Relaxed structures: Fd-3m YRh2(100) on P21/c Ca3WO6(010)

3 cells of YRh2(100) on 2 of Ca3WO6(010), with [011] along [100]; the film is strained by +4.3% and +0.4% in the plane and −2.8% along its normal. The learned potential PET-MAD placed the film on the substrate, for up to three pairs of terminations. DFT then relaxed up to 6 Å on each side of the interface, with the rest of the substrate held and the rest of the film rigid, and the same atoms of each slab alone.

The interface (42 Ca, 84 O, 42 Rh, 14 W and 21 Y atoms), relaxed in r2SCAN+rVV10:
203
Lattice="5.5181 0 0 -0.098 15.9341 0 0 0 46.08" pbc="T T F"
O 0.606 3.938 6.938
O 0.557 11.905 6.938
O 1.23 0.203 7.026
O 1.181 8.17 7.026
O 3.312 1.771 7.475
O 3.263 9.738 7.475
Ca 2.671 3.963 7.615
Ca 2.622 11.93 7.615
Ca 0.148 5.954 7.661
Ca 0.099 13.921 7.661
Ca -0.004 2.08 7.927
Ca -0.053 10.047 7.927
W 2.682 0.155 8.124
O 2.415 6.21 8.103
W 2.633 8.122 8.124
O 2.366 14.177 8.103
O 4.418 7.691 8.651
O 4.369 15.658 8.651
O 4.513 4.571 9.215
O 4.464 12.538 9.215
O 1.937 0.573 9.705
O 1.608 3.686 9.732
O 1.888 8.54 9.705
O 1.559 11.653 9.732
O 4.903 2.21 10.355
O 4.854 10.177 10.355
Ca 2.814 5.79 10.451
Ca 2.765 13.758 10.451
Ca 5.451 0.039 10.745
W -0.005 3.988 10.703
Ca 5.402 8.006 10.745
W -0.054 11.956 10.703
O 0.58 5.817 11.02
O 0.531 13.784 11.02
Ca 2.705 2.197 11.171
Ca 2.656 10.164 11.171
O 3.951 4.345 11.811
O 3.902 12.312 11.811
O 3.631 7.401 12.05
O 3.582 15.368 12.05
O 0.896 3.417 12.352
O 0.847 11.384 12.352
O 1.186 0.404 12.638
O 1.137 8.371 12.638
O 3.387 1.795 13.342
Ca 5.389 6.024 13.306
O 3.338 9.762 13.342
Ca 5.34 13.991 13.306
W 2.759 0 13.653
Ca 2.735 3.984 13.653
W 2.71 7.967 13.653
Ca 2.686 11.95 13.653
Ca 0.08 1.944 14.001
O 2.082 6.172 13.965
Ca 0.031 9.911 14.001
O 2.033 14.139 13.965
O 4.283 7.563 14.669
O 4.234 15.53 14.669
O 4.573 4.55 14.955
O 4.524 12.517 14.955
O 1.838 0.566 15.257
O 1.789 8.534 15.257
O 1.548 3.579 15.543
O 1.499 11.546 15.543
O 4.866 2.189 16.248
Ca 2.815 5.927 16.212
O 4.817 10.156 16.248
Ca 2.766 13.894 16.212
Ca 0 0 16.559
W -0.025 3.984 16.559
Ca -0.049 7.967 16.559
W -0.074 11.95 16.559
Ca 2.654 2.04 16.907
O 0.604 5.778 16.87
Ca 2.605 10.007 16.907
O 0.555 13.745 16.87
O 3.921 4.388 17.575
O 3.872 12.355 17.575
O 3.631 7.401 17.861
O 3.582 15.368 17.861
O 0.896 3.417 18.163
O 0.847 11.384 18.163
O 1.186 0.404 18.449
O 1.137 8.371 18.449
Ca 5.389 6.024 19.117
Ca 5.34 13.991 19.117
O 3.387 1.795 19.154
O 3.338 9.762 19.154
W 2.759 0 19.465
Ca 2.735 3.984 19.465
W 2.71 7.967 19.465
Ca 2.686 11.95 19.465
Ca 0.08 1.944 19.812
O 2.082 6.172 19.776
Ca 0.031 9.911 19.812
O 2.033 14.139 19.776
O 4.283 7.563 20.481
O 4.234 15.53 20.481
O 4.573 4.55 20.767
O 4.524 12.517 20.767
O 1.824 0.553 21.066
O 1.784 8.553 21.059
O 1.543 3.543 21.305
O 1.484 11.556 21.316
Ca 2.841 5.909 22.022
Ca 2.758 13.911 22.046
O 4.879 2.186 22.077
O 4.823 10.15 22.096
W -0.003 3.978 22.345
Ca -0.037 7.958 22.337
W -0.061 11.967 22.362
Ca 5.4 15.93 22.404
O 0.625 5.793 22.575
Ca 2.657 2.043 22.696
Ca 2.607 10.025 22.683
O 0.542 13.747 22.727
O 3.969 4.393 23.406
O 3.896 12.343 23.423
O 3.522 15.418 23.625
O 3.622 7.4 23.659
O 0.987 3.492 23.917
O 0.939 11.357 23.897
O 1.129 0.49 24.327
O 1.108 8.225 24.306
Ca 5.445 6.019 24.767
O 3.3 1.86 24.914
O 3.22 9.741 24.945
Ca 5.261 13.897 25.001
W 2.683 0.064 25.283
W 2.722 7.937 25.314
Ca 5.431 9.864 25.324
Ca 2.693 11.95 25.319
Ca 2.803 3.98 25.365
O 2.048 14.14 25.447
Ca 5.449 2.126 25.477
O 2.082 6.105 25.605
O 4.341 15.736 26.104
O 4.322 7.504 26.214
O 4.864 4.473 26.365
O 4.789 11.842 26.398
Rh 1.615 14.632 27.428
Rh 1.512 6.908 27.494
Rh 1.708 9.499 27.546
Rh 1.712 1.356 27.636
Rh 1.111 4.146 27.658
Rh 1.102 12.054 27.668
Y 4.195 5.907 27.881
Y 4.383 0.024 28.211
Y 4.085 11.018 28.284
Rh 2.867 2.93 29.291
Rh 0.153 8.227 29.33
Rh 0.036 2.782 29.375
Rh 2.865 8.193 29.406
Rh 2.774 13.439 29.376
Rh 0.08 13.619 29.445
Y 1.484 5.515 30.069
Y 1.563 0.242 30.16
Y 1.383 10.822 30.214
Rh 4.239 4.228 31.098
Rh 4.28 6.818 31.071
Rh 4.2 9.532 31.144
Rh 4.177 12.148 31.141
Rh 4.136 14.86 31.146
Rh 4.259 1.531 31.167
Y 1.502 2.899 32.002
Y 1.448 8.137 32.018
Y 1.424 13.515 32.048
Rh 0.121 0.22 32.954
Rh 2.881 0.22 32.954
Rh 0.089 5.531 32.954
Rh 2.848 5.532 32.954
Rh 0.056 10.842 32.954
Rh 2.816 10.843 32.954
Y 4.244 2.876 33.846
Y 4.211 8.188 33.846
Y 4.179 13.499 33.846
Rh 1.496 1.557 34.783
Rh 1.478 4.186 34.783
Rh 1.463 6.869 34.783
Rh 1.445 9.498 34.783
Rh 1.431 12.18 34.783
Rh 1.413 14.809 34.783
Y 4.259 0.222 35.673
Y 4.226 5.533 35.673
Y 4.194 10.845 35.673
Rh 0.089 2.87 36.656
Rh 2.868 2.875 36.668
Rh 0.056 8.182 36.656
Rh 2.836 8.186 36.668
Rh 0.024 13.493 36.656
Rh 2.803 13.497 36.668
Y 1.496 0.215 37.326
Y 1.463 5.526 37.326
Y 1.431 10.837 37.326
Rh 4.249 1.472 38.395
Rh 4.247 4.268 38.398
Rh 4.216 6.783 38.395
Rh 4.215 9.579 38.398
Rh 4.183 12.095 38.395
Rh 4.182 14.89 38.398
Y 1.483 2.869 39.15
Y 1.45 8.18 39.15
Y 1.418 13.491 39.15

The strained slab of Fd-3m YRh2(100) alone (42 Rh and 21 Y atoms), relaxed in r2SCAN+rVV10:
63
Lattice="5.5181 0 0 -0.098 15.9341 0 0 0 25.6" pbc="T T F"
Rh 1.438 1.51 7.053
Rh 1.443 4.247 7.053
Rh 1.406 6.821 7.054
Rh 1.41 9.558 7.053
Rh 1.372 12.132 7.054
Rh 1.377 14.87 7.053
Y 4.215 0.225 7.646
Y 4.183 5.534 7.646
Y 4.15 10.846 7.646
Rh 0.05 2.883 8.76
Rh 2.831 2.876 8.76
Rh 0.017 8.194 8.76
Rh 2.798 8.187 8.76
Rh -0.016 13.506 8.76
Rh 2.765 13.499 8.76
Y 1.456 0.223 9.545
Y 1.424 5.535 9.546
Y 1.391 10.846 9.545
Rh 4.209 1.506 10.491
Rh 4.191 4.253 10.491
Rh 4.176 6.817 10.491
Rh 4.158 9.565 10.491
Rh 4.143 12.128 10.491
Rh 4.125 14.876 10.491
Y 1.44 2.879 11.419
Y 1.408 8.191 11.419
Y 1.375 13.502 11.419
Rh 0.076 0.224 12.349
Rh 2.836 0.225 12.349
Rh 0.044 5.536 12.349
Rh 2.804 5.537 12.349
Rh 0.011 10.847 12.349
Rh 2.771 10.848 12.349
Y 4.199 2.881 13.241
Y 4.166 8.193 13.241
Y 4.134 13.504 13.241
Rh 1.451 1.562 14.179
Rh 1.433 4.191 14.178
Rh 1.419 6.873 14.179
Rh 1.4 9.502 14.178
Rh 1.386 12.185 14.179
Rh 1.368 14.814 14.178
Y 4.214 0.227 15.068
Y 4.181 5.538 15.068
Y 4.149 10.85 15.068
Rh 0.044 2.875 16.052
Rh 2.824 2.879 16.063
Rh 0.012 8.187 16.052
Rh 2.791 8.191 16.063
Rh -0.021 13.498 16.052
Rh 2.758 13.502 16.063
Y 1.451 0.22 16.721
Y 1.419 5.531 16.721
Y 1.386 10.842 16.721
Rh 4.204 1.477 17.79
Rh 4.203 4.272 17.793
Rh 4.171 6.788 17.79
Rh 4.17 9.584 17.793
Rh 4.139 12.099 17.79
Rh 4.137 14.895 17.793
Y 1.438 2.873 18.545
Y 1.405 8.185 18.545
Y 1.373 13.496 18.545

The interface (42 Ca, 84 O, 42 Rh, 14 W and 21 Y atoms), relaxed in r2SCAN+rVV10:
203
Lattice="5.5181 0 0 -0.098 15.9341 0 0 0 46.08" pbc="T T F"
O 0.606 3.938 6.636
O 0.557 11.905 6.636
O 1.23 0.203 6.723
O 1.181 8.17 6.723
O 3.312 1.771 7.173
O 3.263 9.738 7.173
Ca 2.671 3.963 7.313
Ca 2.622 11.93 7.313
Ca 0.148 5.954 7.359
Ca 0.099 13.921 7.359
Ca -0.004 2.08 7.624
Ca -0.053 10.047 7.624
W 2.682 0.155 7.822
O 2.415 6.21 7.801
W 2.633 8.122 7.822
O 2.366 14.177 7.801
O 4.418 7.691 8.348
O 4.369 15.658 8.348
O 4.513 4.571 8.912
O 4.464 12.538 8.912
O 1.937 0.573 9.403
O 1.608 3.686 9.429
O 1.888 8.54 9.403
O 1.559 11.653 9.429
O 4.903 2.21 10.053
Ca 2.814 5.79 10.148
O 4.854 10.177 10.053
Ca 2.765 13.758 10.148
Ca 5.451 0.039 10.443
W -0.005 3.988 10.4
Ca 5.402 8.006 10.443
W -0.054 11.956 10.4
O 0.58 5.817 10.718
O 0.531 13.784 10.718
Ca 2.705 2.197 10.869
Ca 2.656 10.164 10.869
O 3.951 4.345 11.508
O 3.902 12.312 11.508
O 3.631 7.401 11.747
O 3.582 15.368 11.747
O 0.896 3.417 12.049
O 0.847 11.384 12.049
O 1.186 0.404 12.335
O 1.137 8.371 12.335
O 3.387 1.795 13.04
Ca 5.389 6.024 13.003
O 3.338 9.762 13.04
Ca 5.34 13.991 13.003
W 2.759 0 13.351
Ca 2.735 3.984 13.351
W 2.71 7.967 13.351
Ca 2.686 11.95 13.351
Ca 0.08 1.944 13.699
O 2.082 6.172 13.662
Ca 0.031 9.911 13.699
O 2.033 14.139 13.662
O 4.283 7.563 14.367
O 4.234 15.53 14.367
O 4.573 4.55 14.653
O 4.524 12.517 14.653
O 1.838 0.566 14.955
O 1.789 8.534 14.955
O 1.548 3.579 15.241
O 1.499 11.546 15.241
O 4.866 2.189 15.946
Ca 2.815 5.927 15.909
O 4.817 10.156 15.946
Ca 2.766 13.894 15.909
Ca 0 0 16.257
W -0.025 3.984 16.257
Ca -0.049 7.967 16.257
W -0.074 11.95 16.257
Ca 2.654 2.04 16.604
O 0.604 5.778 16.568
Ca 2.605 10.007 16.604
O 0.555 13.745 16.568
O 3.921 4.388 17.272
O 3.872 12.355 17.272
O 3.631 7.401 17.559
O 3.582 15.368 17.559
O 0.896 3.417 17.86
O 0.847 11.384 17.86
O 1.186 0.404 18.147
O 1.137 8.371 18.147
Ca 5.389 6.024 18.815
Ca 5.34 13.991 18.815
O 3.387 1.795 18.851
O 3.338 9.762 18.851
W 2.759 0 19.162
Ca 2.735 3.984 19.162
W 2.71 7.967 19.162
Ca 2.686 11.95 19.162
Ca 0.08 1.944 19.51
O 2.082 6.172 19.474
Ca 0.031 9.911 19.51
O 2.033 14.139 19.474
O 4.283 7.563 20.178
O 4.234 15.53 20.178
O 4.573 4.55 20.464
O 4.524 12.517 20.464
O 1.748 8.537 20.747
O 1.844 0.521 20.793
O 1.508 3.619 21.001
O 1.511 11.631 21.074
Ca 2.809 5.833 21.63
Ca 2.738 13.892 21.644
O 4.89 2.148 21.69
O 4.971 10.118 21.756
Ca 5.502 0.016 22.108
W 5.486 3.984 22.132
W 5.438 11.973 22.096
Ca 2.702 2.161 22.237
Ca 0.029 7.907 22.204
Ca 2.779 10.068 22.156
O 0.62 5.725 22.455
O 0.561 13.744 22.462
O 3.746 12.29 22.914
O 3.804 4.257 22.963
O 3.372 7.648 23.042
O 3.588 15.182 23.434
O 0.852 3.242 23.627
O 0.594 11.445 23.798
O 0.97 0.248 24.187
O 3.262 1.705 24.442
O 3.154 9.881 24.426
O 0.974 8.228 24.567
W 2.773 8.052 24.72
Ca 5.321 13.996 24.748
Ca 2.535 12.065 24.754
Ca 2.664 3.996 24.859
W 2.575 15.894 24.874
O 2.885 6.231 25.272
Ca 5.354 1.843 25.489
O 1.976 14.152 25.487
Ca 5.236 10.336 25.703
O 4.508 3.866 26.144
Ca 5.116 6.098 26.135
O 4.095 8.299 26.098
O 4.122 15.608 26.071
O 4.226 12.431 26.154
Rh 2.474 0.823 27.289
Rh 2.258 6.089 27.366
Rh 2.587 11.238 27.475
Y 3.377 13.97 27.486
Y 3.714 3.438 28.039
Y 3.382 8.649 28.134
Rh 0.889 2.051 28.874
Rh 0.781 10.035 28.943
Rh 0.866 12.641 28.948
Rh 0.87 15.387 28.945
Rh 0.875 4.758 29.049
Rh 0.678 7.319 29.021
Y 3.753 0.628 29.849
Y 3.681 11.446 29.855
Y 3.587 6.026 29.96
Rh 2.182 14.001 30.709
Rh 4.925 14.019 30.658
Rh 2.193 3.334 30.774
Rh 4.975 3.326 30.76
Rh 2.071 8.684 30.811
Rh 4.861 8.71 30.764
Y 0.945 0.698 31.594
Y 0.862 11.361 31.594
Y 0.805 6.019 31.666
Rh 3.545 15.343 32.533
Rh 3.599 2.032 32.581
Rh 3.569 4.694 32.558
Rh 3.529 7.369 32.592
Rh 3.523 10.043 32.554
Rh 3.568 12.685 32.565
Y 0.834 3.363 33.493
Y 0.801 8.675 33.493
Y 0.769 13.986 33.493
Rh 2.23 0.707 34.385
Rh 4.989 0.707 34.384
Rh 2.198 6.019 34.385
Rh 4.956 6.018 34.384
Rh 2.165 11.33 34.385
Rh 4.923 11.329 34.384
Y 3.593 3.429 35.285
Y 3.56 8.741 35.285
Y 3.527 14.052 35.285
Rh 0.849 2.008 36.246
Rh 0.824 4.679 36.243
Rh 0.816 7.319 36.246
Rh 0.791 9.99 36.243
Rh 0.784 12.63 36.246
Rh 0.759 15.301 36.243
Y 3.613 0.829 37.071
Y 3.581 6.14 37.071
Y 3.548 11.452 37.071
Rh 2.266 3.4 37.987
Rh 4.933 3.387 37.994
Rh 2.233 8.711 37.987
Rh 4.901 8.698 37.994
Rh 2.2 14.022 37.987
Rh 4.868 14.009 37.994
Y 0.852 0.73 38.903
Y 0.819 6.042 38.903
Y 0.787 11.353 38.903
Rh 3.609 5.064 39.469
Rh 3.576 10.375 39.469
Rh 3.543 15.687 39.469

The strained slab of Fd-3m YRh2(100) alone (42 Rh and 21 Y atoms), relaxed in r2SCAN+rVV10:
63
Lattice="5.5181 0 0 -0.098 15.9341 0 0 0 25.6" pbc="T T F"
Rh 2.616 0.744 6.81
Rh 2.584 6.055 6.81
Rh 2.551 11.367 6.81
Y 3.625 3.399 7.311
Y 3.592 8.71 7.311
Y 3.56 14.022 7.311
Rh 0.872 2.035 8.284
Rh 0.873 4.761 8.299
Rh 0.84 7.346 8.283
Rh 0.841 10.073 8.299
Rh 0.807 12.658 8.283
Rh 0.808 15.384 8.299
Y 3.733 0.746 9.196
Y 3.701 6.057 9.196
Y 3.668 11.368 9.196
Rh 4.94 3.395 10.019
Rh 4.907 8.706 10.019
Rh 4.875 14.018 10.019
Rh 2.217 3.389 10.05
Rh 2.185 8.7 10.05
Rh 2.152 14.011 10.05
Y 0.916 0.736 10.925
Y 0.884 6.048 10.925
Y 0.851 11.359 10.925
Rh 3.606 2.076 11.9
Rh 3.586 4.733 11.872
Rh 3.574 7.387 11.9
Rh 3.553 10.044 11.872
Rh 3.541 12.698 11.9
Rh 3.52 15.356 11.872
Y 0.838 3.387 12.806
Y 0.805 8.698 12.806
Y 0.772 14.01 12.806
Rh 2.234 0.731 13.697
Rh 4.992 0.731 13.697
Rh 2.201 6.043 13.697
Rh 4.96 6.042 13.697
Rh 2.168 11.354 13.697
Rh 4.927 11.353 13.697
Y 3.596 3.453 14.598
Y 3.563 8.764 14.598
Y 3.531 14.076 14.598
Rh 0.853 2.031 15.559
Rh 0.828 4.702 15.556
Rh 0.82 7.343 15.559
Rh 0.795 10.014 15.556
Rh 0.787 12.654 15.559
Rh 0.762 15.325 15.556
Y 3.617 0.853 16.384
Y 3.584 6.164 16.384
Y 3.552 11.476 16.384
Rh 2.269 3.423 17.3
Rh 4.937 3.41 17.307
Rh 2.237 8.735 17.3
Rh 4.904 8.722 17.307
Rh 2.204 14.046 17.3
Rh 4.872 14.033 17.307
Y 0.856 0.754 18.216
Y 0.823 6.066 18.216
Y 0.79 11.377 18.216
Rh 3.612 5.088 18.782
Rh 3.58 10.399 18.782
Rh 3.547 15.71 18.782

The interface (42 Ca, 84 O, 42 Rh, 14 W and 21 Y atoms), relaxed in r2SCAN+rVV10:
203
Lattice="5.5181 0 0 -0.098 15.9341 0 0 0 46.08" pbc="T T F"
O 0.606 3.938 6.892
O 0.557 11.905 6.892
O 1.23 0.203 6.979
O 1.181 8.17 6.979
O 3.312 1.771 7.429
O 3.263 9.738 7.429
Ca 2.671 3.963 7.569
Ca 0.148 5.954 7.615
Ca 2.622 11.93 7.569
Ca 0.099 13.921 7.615
Ca -0.004 2.08 7.88
Ca -0.053 10.047 7.88
W 2.682 0.155 8.078
O 2.415 6.21 8.057
W 2.633 8.122 8.078
O 2.366 14.177 8.057
O 4.418 7.691 8.604
O 4.369 15.658 8.604
O 4.513 4.571 9.168
O 4.464 12.538 9.168
O 1.937 0.573 9.659
O 1.608 3.686 9.686
O 1.888 8.54 9.659
O 1.559 11.653 9.686
O 4.903 2.21 10.309
O 4.854 10.177 10.309
Ca 2.814 5.79 10.404
Ca 2.765 13.758 10.404
Ca 5.451 0.039 10.699
W -0.005 3.988 10.656
Ca 5.402 8.006 10.699
W -0.054 11.956 10.656
O 0.58 5.817 10.974
O 0.531 13.784 10.974
Ca 2.705 2.197 11.125
Ca 2.656 10.164 11.125
O 3.951 4.345 11.765
O 3.902 12.312 11.765
O 3.631 7.401 12.004
O 3.582 15.368 12.004
O 0.896 3.417 12.305
O 0.847 11.384 12.305
O 1.186 0.404 12.591
O 1.137 8.371 12.591
O 3.387 1.795 13.296
Ca 5.389 6.024 13.26
O 3.338 9.762 13.296
Ca 5.34 13.991 13.26
W 2.759 0 13.607
Ca 2.735 3.984 13.607
W 2.71 7.967 13.607
Ca 2.686 11.95 13.607
O 2.082 6.172 13.918
O 2.033 14.139 13.918
Ca 0.08 1.944 13.955
Ca 0.031 9.911 13.955
O 4.283 7.563 14.623
O 4.234 15.53 14.623
O 4.573 4.55 14.909
O 4.524 12.517 14.909
O 1.838 0.566 15.211
O 1.789 8.534 15.211
O 1.548 3.579 15.497
O 1.499 11.546 15.497
O 4.866 2.189 16.202
Ca 2.815 5.927 16.165
O 4.817 10.156 16.202
Ca 2.766 13.894 16.165
Ca 0 0 16.513
W -0.025 3.984 16.513
Ca -0.049 7.967 16.513
W -0.074 11.95 16.513
O 0.604 5.778 16.824
O 0.555 13.745 16.824
Ca 2.654 2.04 16.861
Ca 2.605 10.007 16.861
O 3.921 4.388 17.529
O 3.872 12.355 17.529
O 3.631 7.401 17.815
O 3.582 15.368 17.815
O 0.896 3.417 18.117
O 0.847 11.384 18.117
O 1.186 0.404 18.403
O 1.137 8.371 18.403
O 3.387 1.795 19.108
Ca 5.389 6.024 19.071
O 3.338 9.762 19.108
Ca 5.34 13.991 19.071
W 2.759 0 19.419
Ca 2.735 3.984 19.419
W 2.71 7.967 19.419
Ca 2.686 11.95 19.419
O 2.082 6.172 19.73
O 2.033 14.139 19.73
Ca 0.08 1.944 19.766
Ca 0.031 9.911 19.766
O 4.283 7.563 20.434
O 4.234 15.53 20.434
O 4.573 4.55 20.721
O 4.524 12.517 20.721
O 1.821 0.62 20.989
O 1.813 8.558 21.028
O 1.503 3.641 21.232
O 1.548 11.579 21.411
Ca 2.728 13.677 21.909
O 4.869 2.162 21.969
Ca 2.797 5.923 21.95
O 4.867 10.17 22.085
W 5.464 3.968 22.328
Ca -0.003 7.955 22.304
Ca -0.051 15.916 22.263
W -0.064 11.957 22.385
Ca 2.68 2.24 22.504
O 0.576 5.76 22.659
O 0.538 13.761 22.686
Ca 2.692 9.982 22.914
O 3.41 15.399 23.226
O 3.855 4.353 23.281
O 3.895 12.32 23.449
O 3.641 7.582 23.547
O 0.885 3.309 23.841
O 0.891 11.493 24.051
O 1.14 8.373 24.232
O 1.014 0.278 24.321
O 3.175 1.761 24.733
Ca 5.172 5.839 24.814
W 2.677 15.883 24.783
W 2.584 7.532 25.148
Ca 0.004 13.838 25.067
O 3.386 9.809 25.311
O 1.806 5.934 25.419
Ca 2.436 3.784 25.511
Ca 0.206 9.876 25.538
Ca 5.34 1.878 25.58
Ca 2.762 11.998 25.551
O 2.189 14.228 25.552
O 4.258 15.699 25.848
O 4.6 4.021 25.955
O 4.013 7.327 26.307
O 4.362 12.797 26.933
Y 3.32 9.231 27.489
Y 3.513 14.676 27.634
Y 4.622 4.301 27.984
Rh 1.054 8.091 28.397
Rh 1.245 10.835 28.409
Rh 1.245 0.266 28.547
Rh 1.47 2.765 28.531
Rh 1.528 5.605 28.629
Rh 1.145 13.345 28.555
Y 4.041 12.022 29.191
Y 4.078 1.438 29.548
Y 4.037 6.918 29.647
Rh 5.317 9.479 30.212
Rh 5.268 14.756 30.245
Rh 2.841 4.115 30.328
Rh 2.5 9.424 30.302
Rh 2.505 14.713 30.348
Rh 0.169 4.134 30.473
Y 1.333 1.447 31.234
Y 1.245 12.092 31.153
Y 1.291 6.801 31.267
Rh 4.052 0.135 32.132
Rh 4.132 2.779 32.148
Rh 4.024 8.14 32.144
Rh 3.978 10.797 32.066
Rh 4.003 13.392 32.082
Rh 4.093 5.456 32.171
Y 1.313 4.128 33.07
Y 1.28 9.439 33.07
Y 1.247 14.751 33.07
Rh 2.709 1.472 33.962
Rh 5.467 1.471 33.961
Rh 2.676 6.783 33.962
Rh 5.434 6.782 33.961
Rh 2.643 12.095 33.962
Rh 5.402 12.094 33.961
Y 4.071 4.129 34.883
Y 4.038 9.44 34.883
Y 4.005 14.751 34.883
Rh 1.336 0.171 35.803
Rh 1.321 2.765 35.806
Rh 1.303 5.482 35.803
Rh 1.289 8.076 35.806
Rh 1.271 10.794 35.803
Rh 1.256 13.387 35.806
Y 4.089 1.472 36.722
Y 4.056 6.784 36.722
Y 4.024 12.095 36.722
Rh 2.663 4.128 37.592
Rh 5.479 4.125 37.588
Rh 2.63 9.439 37.592
Rh 5.446 9.436 37.588
Rh 5.414 14.747 37.588
Rh 2.597 14.751 37.592
Y 1.325 1.476 38.619
Y 1.292 6.787 38.619
Y 1.26 12.098 38.619
Rh 4.104 0.184 39.256
Rh 4.074 2.744 39.255
Rh 4.072 5.495 39.256
Rh 4.041 8.056 39.255
Rh 4.039 10.806 39.256
Rh 4.008 13.367 39.255

The strained slab of Fd-3m YRh2(100) alone (42 Rh and 21 Y atoms), relaxed in r2SCAN+rVV10:
63
Lattice="5.5181 0 0 -0.098 15.9341 0 0 0 25.6" pbc="T T F"
Y 4.529 4.092 7.002
Y 4.51 9.428 6.998
Y 3.545 14.71 7.008
Rh 1.297 10.818 7.85
Rh 1.329 0.188 7.856
Rh 1.3 2.684 7.852
Rh 1.292 5.503 7.852
Rh 1.231 7.996 7.855
Rh 1.202 13.312 7.855
Y 4.072 1.44 8.876
Y 4.045 6.756 8.866
Y 4.005 12.061 8.881
Rh 2.758 4.095 9.52
Rh 2.726 9.394 9.52
Rh 5.304 14.726 9.542
Rh 2.556 14.711 9.645
Rh -0.014 4.099 9.658
Rh -0.046 9.422 9.658
Y 1.313 1.442 10.541
Y 1.281 6.753 10.542
Y 1.246 12.063 10.543
Rh 4.042 5.426 11.446
Rh 4.035 8.079 11.449
Rh 4.077 0.114 11.45
Rh 4.064 2.769 11.451
Rh 4.005 10.735 11.45
Rh 4.004 13.392 11.453
Y 1.299 4.097 12.385
Y 1.267 9.408 12.385
Y 1.234 14.72 12.385
Rh 2.696 1.441 13.276
Rh 5.454 1.44 13.276
Rh 2.663 6.752 13.276
Rh 5.421 6.752 13.276
Rh 2.63 12.064 13.276
Rh 5.389 12.063 13.276
Y 4.057 4.098 14.197
Y 4.025 9.409 14.197
Y 3.992 14.72 14.197
Rh 1.323 0.14 15.118
Rh 1.308 2.734 15.12
Rh 1.29 5.451 15.118
Rh 1.276 8.045 15.12
Rh 1.258 10.763 15.118
Rh 1.243 13.356 15.12
Y 4.076 1.441 16.037
Y 4.043 6.753 16.037
Y 4.011 12.064 16.037
Rh 2.65 4.097 16.907
Rh 5.466 4.094 16.902
Rh 2.617 9.408 16.907
Rh 5.433 9.405 16.902
Rh 2.584 14.72 16.907
Rh 5.4 14.716 16.902
Y 1.312 1.444 17.934
Y 1.279 6.756 17.934
Y 1.246 12.067 17.934
Rh 4.091 0.153 18.571
Rh 4.061 2.713 18.57
Rh 4.059 5.464 18.571
Rh 4.028 8.024 18.57
Rh 4.026 10.775 18.571
Rh 3.995 13.336 18.57
